Relaxed crystal structures

InGeTe (R-3m), relaxed in optB86b-vdW:
{"group": "R-3m", "cell": {"a": 4.218, "c": 36.759}, "sites": [["In", "6c", 0, 0, 0.2491], ["Ge", "6c", 0, 0, 0.1772], ["Te", "6c", 0, 0, 0.3779]]}

NaSnTe (P-3m1), relaxed in optB86b-vdW:
{"group": "P-3m1", "cell": {"a": 5.058, "c": 10.19}, "sites": [["Sn", "2d", "1/3", "2/3", 0.0376], ["Te", "2d", "1/3", "2/3", 0.3107], ["Na", "2d", "2/3", "1/3", 0.3692]]}

KAuTe (P63/mmc), relaxed in optB86b-vdW:
{"group": "P6_3/mmc", "cell": {"a": 4.726, "c": 9.532}, "sites": [["K", "2a", 0, 0, 0], ["Au", "2c", "1/3", "2/3", 0.25], ["Te", "2d", "1/3", "2/3", 0.75]]}

BiCdTe (R-3m), relaxed in optB86b-vdW:
{"group": "R-3m", "cell": {"a": 4.552, "c": 34.514}, "sites": [["Cd", "6c", 0, 0, 0.3049], ["Bi", "6c", 0, 0, 0.1901], ["Te", "6c", 0, 0, 0.3932]]}

KBiTe (R-3m), relaxed in optB86b-vdW:
{"group": "R-3m", "cell": {"a": 5.744, "c": 28.381}, "sites": [["K", "6c", 0, 0, 0.1034], ["Bi", "6c", 0, 0, 0.3291], ["Te", "6c", 0, 0, 0.2285]]}

InSnTe (R-3m), relaxed in optB86b-vdW:
{"group": "R-3m", "cell": {"a": 4.484, "c": 37.489}, "sites": [["In", "6c", 0, 0, 0.2555], ["Sn", "6c", 0, 0, 0.1804], ["Te", "6c", 0, 0, 0.3761]]}

PbInTe (R-3m), relaxed in optB86b-vdW:
{"group": "R-3m", "cell": {"a": 4.542, "c": 38.379}, "sites": [["In", "6c", 0, 0, 0.2595], ["Pb", "6c", 0, 0, 0.1837], ["Te", "6c", 0, 0, 0.3735]]}

NaPbTe (P-3m1), relaxed in optB86b-vdW:
{"group": "P-3m1", "cell": {"a": 5.229, "c": 10.245}, "sites": [["Pb", "2d", "1/3", "2/3", 0.0383], ["Te", "2d", "1/3", "2/3", 0.3177], ["Na", "2d", "2/3", "1/3", 0.3646]]}
